Relaxed structures: Fm-3m Al(111) on R-3 In6WO12(0001)

12 cells of Al(111) on 1 of In6WO12(0001), with [11-2] along [11-20]; the film is strained by −2.5% and −2.5% in the plane and +2.1% along its normal. The learned potential PET-MAD placed the film on the substrate, for up to three pairs of terminations. DFT then relaxed up to 6 Å on each side of the interface, with the rest of the substrate held and the rest of the film rigid, and the same atoms of each slab alone.

The interface (Al72In42O84W7), relaxed in r2SCAN+rVV10:
205
Lattice="9.4966 0 0 -4.7483 8.2243 0 0 0 48" pbc="T T F"
O -3.926 6.826 7.249
O 3.121 8.218 7.248
O 0.8 1.418 7.252
O 4.019 0.945 7.689
O 6.669 3.01 7.689
O 3.556 4.273 7.689
W -0.002 0.002 8.072
In 6.158 1.032 8.158
In 2.56 2.374 8.16
In 5.523 4.821 8.157
In -0.98 3.371 8.597
In 2.317 5.691 8.599
In -1.34 7.387 8.599
O 1.05 3.849 8.745
O -1.943 5.39 8.742
O 0.891 7.212 8.743
O 1.649 0.221 9.363
O 8.487 1.318 9.365
O 4.113 6.69 9.363
O 5.621 1.386 10.237
O 3.136 2.664 10.238
O 5.486 4.176 10.236
O -0.857 3.708 10.764
O 1.967 5.63 10.766
O -1.109 7.113 10.765
In 1.323 3.699 11.078
In -2.208 5.228 11.078
In 0.884 7.524 11.078
W 4.748 2.743 11.32
In 2.179 0.272 11.465
In 8.172 1.753 11.467
In 3.894 6.205 11.466
O 0.847 1.809 11.849
O -3.605 6.588 11.848
O 2.759 8.055 11.848
O 4.088 1.276 12.343
O 6.347 2.902 12.343
O 3.809 4.046 12.343
O 0.939 4.178 13.206
O -1.599 5.322 13.206
O 0.66 6.948 13.206
O 1.984 0.163 13.717
O 8.363 1.636 13.717
O 3.898 6.425 13.717
In 0.864 2.054 14.069
In -3.401 6.449 14.069
In 2.537 7.945 14.069
W 0 5.483 14.266
In 3.885 0.687 14.462
In 6.959 3.021 14.462
In 3.401 4.517 14.462
O 5.882 1.105 14.815
O 2.764 2.578 14.815
O 5.599 4.541 14.815
O -0.66 4.018 15.326
O 1.599 5.644 15.326
O -0.939 6.787 15.326
O 0.66 1.465 16.189
O -3.809 6.92 16.189
O 3.149 8.063 16.189
O 3.898 0.942 16.7
O 6.732 2.905 16.7
O 3.615 4.378 16.7
In 6.096 0.966 17.052
In 2.537 2.462 17.052
In 5.612 4.796 17.052
W 0 0 17.249
In -0.864 3.428 17.445
In 2.211 5.762 17.445
In -1.347 7.258 17.445
O 1.133 3.846 17.797
O -1.984 5.319 17.797
O 0.851 7.283 17.797
O 1.599 0.161 18.309
O 8.558 1.304 18.309
O 4.088 6.759 18.309
O 5.687 1.437 19.171
O 3.149 2.58 19.171
O 5.408 4.207 19.171
O -0.851 3.683 19.683
O 1.984 5.646 19.683
O -1.133 7.119 19.683
In 1.347 3.708 20.035
In -2.211 5.204 20.035
In 0.864 7.537 20.035
W 4.748 2.741 20.231
In 2.211 0.279 20.428
In 8.149 1.775 20.428
In 3.885 6.17 20.428
O 0.851 1.8 20.78
O -3.615 6.588 20.78
O 2.764 8.061 20.78
O 4.088 1.276 21.292
O 6.347 2.902 21.292
O 3.809 4.046 21.292
O 1.018 4.234 22.085
O -1.599 5.228 22.095
O 0.57 6.995 22.095
O 1.926 0.193 22.744
O 8.368 1.554 22.735
O 3.967 6.46 22.735
In 0.845 2.143 23.015
In -3.323 6.421 23.021
In 2.484 7.887 23.026
W -0.002 5.489 23.085
In 3.847 0.769 23.413
In 6.922 2.945 23.412
In 3.479 4.516 23.415
O 5.877 1.011 23.888
O 2.684 2.632 23.893
O 5.687 4.578 23.898
O -0.387 3.878 24.144
O 1.585 5.909 24.15
O -1.153 6.586 24.191
O 3.743 0.822 25.564
O 6.919 2.809 25.572
O 3.605 4.568 25.58
O 0.538 1.539 25.713
O -3.687 6.974 25.704
O 3.14 7.909 25.656
In -0.708 3.42 26.17
In 2.146 5.872 26.181
In -1.41 7.136 26.224
In 5.851 1.061 26.288
In 2.755 2.615 26.296
In 5.66 4.52 26.277
W 4.733 8.211 26.509
O 1.071 4.122 26.913
O -1.718 5.204 26.879
O 0.662 7.069 26.907
O 4.02 6.915 28.035
O 1.432 0.04 28.075
O 8.675 1.238 28.055
Al -1.635 5.371 28.732
Al 0.849 4.118 28.761
Al 0.7 6.886 28.757
Al 5.504 1.37 29.078
Al 3.163 2.701 29.095
Al 5.487 4.066 29.068
Al -1.606 8.163 29.131
Al 0.785 1.429 29.191
Al 7.901 2.741 29.159
Al 3.104 5.455 29.189
Al 5.551 6.752 29.169
Al 3.059 8.183 29.178
Al -0.04 5.437 31.25
Al 2.358 1.312 31.438
Al 7.076 1.355 31.433
Al 7.082 4.116 31.445
Al 4.694 5.427 31.443
Al -2.386 6.81 31.449
Al -0.004 8.151 31.436
Al 4.712 8.18 31.391
Al -0.058 2.714 31.464
Al 4.709 2.699 31.468
Al 2.292 4.037 31.45
Al 2.328 6.791 31.466
Al 3.895 1.283 33.81
Al 8.644 1.283 33.81
Al 1.521 2.654 33.81
Al 6.27 2.654 33.81
Al -0.853 4.025 33.81
Al 3.895 4.025 33.81
Al 1.521 5.395 33.81
Al 6.27 5.395 33.81
Al -0.853 6.766 33.81
Al 3.895 6.766 33.81
Al -3.227 8.137 33.81
Al 1.521 8.137 33.81
Al 0.73 1.283 36.155
Al 5.478 1.283 36.155
Al 3.104 2.654 36.155
Al 7.852 2.654 36.155
Al 0.73 4.025 36.155
Al 5.478 4.025 36.155
Al -1.644 5.395 36.155
Al 3.104 5.395 36.155
Al 0.73 6.766 36.155
Al 5.478 6.766 36.155
Al -1.644 8.137 36.155
Al 3.104 8.137 36.155
Al 2.318 1.278 38.5
Al 7.066 1.278 38.5
Al -0.057 2.649 38.5
Al 4.692 2.649 38.5
Al 2.318 4.019 38.5
Al 7.066 4.019 38.5
Al -0.057 5.39 38.5
Al 4.692 5.39 38.5
Al -2.431 6.761 38.5
Al 2.318 6.761 38.5
Al -0.057 8.132 38.5
Al 4.692 8.132 38.5
Al 3.901 1.274 40.864
Al 8.649 1.274 40.864
Al 1.527 2.645 40.864
Al 6.275 2.645 40.864
Al -0.847 4.016 40.864
Al 3.901 4.016 40.864
Al 1.527 5.386 40.864
Al 6.275 5.386 40.864
Al -0.847 6.757 40.864
Al 3.901 6.757 40.864
Al -3.222 8.128 40.864
Al 1.527 8.128 40.864

The strained slab of Fm-3m Al(111) alone (Al72), relaxed in r2SCAN+rVV10:
72
Lattice="9.4966 0 0 -4.7483 8.2243 0 0 0 25.6" pbc="T T F"
Al 0.756 1.329 6.921
Al 5.505 1.328 6.919
Al 3.129 2.701 6.919
Al 7.878 2.7 6.925
Al 0.754 4.07 6.92
Al 5.504 4.07 6.921
Al -1.619 5.442 6.92
Al 3.129 5.44 6.92
Al 0.756 6.811 6.92
Al 5.504 6.811 6.92
Al -1.618 8.183 6.921
Al 3.13 8.183 6.92
Al 2.346 1.326 9.28
Al 7.093 1.325 9.28
Al -0.028 2.697 9.281
Al 4.719 2.697 9.279
Al 2.346 4.067 9.28
Al 7.094 4.068 9.278
Al -0.028 5.439 9.279
Al 4.719 5.438 9.279
Al -2.402 6.809 9.278
Al 2.345 6.808 9.28
Al -0.029 8.18 9.279
Al 4.719 8.179 9.28
Al 3.925 1.327 11.627
Al 8.674 1.327 11.627
Al 1.551 2.698 11.627
Al 6.3 2.698 11.627
Al -0.823 4.069 11.627
Al 3.925 4.069 11.627
Al 1.551 5.44 11.627
Al 6.3 5.44 11.627
Al -0.823 6.81 11.627
Al 3.925 6.81 11.627
Al -3.197 8.181 11.627
Al 1.551 8.181 11.627
Al 0.76 1.327 13.972
Al 5.508 1.327 13.972
Al 3.134 2.698 13.972
Al 7.882 2.698 13.972
Al 0.76 4.069 13.972
Al 5.508 4.069 13.972
Al -1.614 5.44 13.972
Al 3.134 5.44 13.972
Al 0.76 6.81 13.972
Al 5.508 6.81 13.972
Al -1.614 8.181 13.972
Al 3.134 8.181 13.972
Al 2.348 1.322 16.317
Al 7.096 1.322 16.317
Al -0.027 2.693 16.317
Al 4.722 2.693 16.317
Al 2.348 4.064 16.317
Al 7.096 4.064 16.317
Al -0.027 5.434 16.317
Al 4.722 5.434 16.317
Al -2.401 6.805 16.317
Al 2.348 6.805 16.317
Al -0.027 8.176 16.317
Al 4.722 8.176 16.317
Al 3.931 1.318 18.681
Al 8.679 1.318 18.681
Al 1.557 2.689 18.681
Al 6.305 2.689 18.681
Al -0.817 4.06 18.681
Al 3.931 4.06 18.681
Al 1.557 5.431 18.681
Al 6.305 5.431 18.681
Al -0.818 6.801 18.681
Al 3.931 6.801 18.681
Al -3.192 8.172 18.681
Al 1.557 8.172 18.681
